Relaxed point defects in Ag2LiVS4 (I-4)

Each is one defect in a periodic cell, named by the atoms that it adds and removes. Nearby atoms may have rearranged, and its site needn't be the most stable one. Unless it was free, the lattice is the bulk crystal's, which may come from another functional.

One Ag vacancy (Ag15Li8S32V8), relaxed in r2SCAN+rVV10:
63
Lattice="-11.2367 0 0 0 -11.2367 0 5.6184 5.6184 10.6755" pbc="T T T"
Li -8.496 -8.438 0.055
Li -2.784 -8.421 0.055
Ag -0.072 -5.643 0.122
Ag 0.027 0.021 0.12
S -4.067 -9.951 1.404
S -7.214 -6.907 1.404
S -9.616 -4.294 1.387
S -4.026 -4.317 1.385
S -7.253 -1.306 1.386
S -1.665 -1.329 1.387
S -9.66 -9.921 1.545
S -1.62 -6.94 1.547
V -8.441 -5.616 2.647
Ag -0.022 -2.81 2.621
V -2.84 -0.006 2.647
Ag -5.64 -8.429 2.689
V -2.836 -5.611 2.662
Ag -5.639 -2.813 2.654
V -8.444 -0.012 2.662
S 1.467 -6.83 3.764
S -1.511 1.208 3.764
S -4.158 -6.786 3.922
S -7.146 -4.424 3.923
S -1.546 -4.382 3.905
S -4.134 -1.198 3.922
S 1.502 -1.239 3.906
S -7.122 1.165 3.922
Ag -2.81 -8.479 5.186
Ag -8.472 -8.38 5.186
Li -0.017 -5.666 5.254
Ag -2.824 -2.785 5.343
Ag 2.78 -2.837 5.344
Li -0.029 0.045 5.254
Li -5.658 -5.605 5.383
Li -5.622 -0.016 5.382
S -6.88 -7.176 6.744
S -1.255 -7.167 6.704
S 1.149 -4.135 6.747
S -1.192 -1.487 6.747
S 1.21 1.544 6.703
S -4.399 1.553 6.746
S -4.418 -4.084 6.787
S -6.86 -1.538 6.785
V -0.022 2.807 7.949
Ag -2.807 -5.641 7.994
Ag 2.808 -5.598 7.991
V -5.64 -2.811 8.035
V -0.021 -2.811 7.992
Ag -2.851 -0.026 7.992
Ag 2.764 0.019 7.992
V -5.64 2.807 7.992
S -1.345 -3.982 9.238
S 1.302 -1.64 9.237
S -1.294 1.586 9.199
S 4.342 1.566 9.239
S -4.386 4.048 9.24
S 1.25 4.029 9.198
S 4.332 -4.043 9.28
S -4.376 -1.579 9.281
Ag -0.047 -5.612 10.644
Ag 0.003 -0.011 10.642
Li -2.816 2.824 10.602
Li 2.772 2.791 10.601
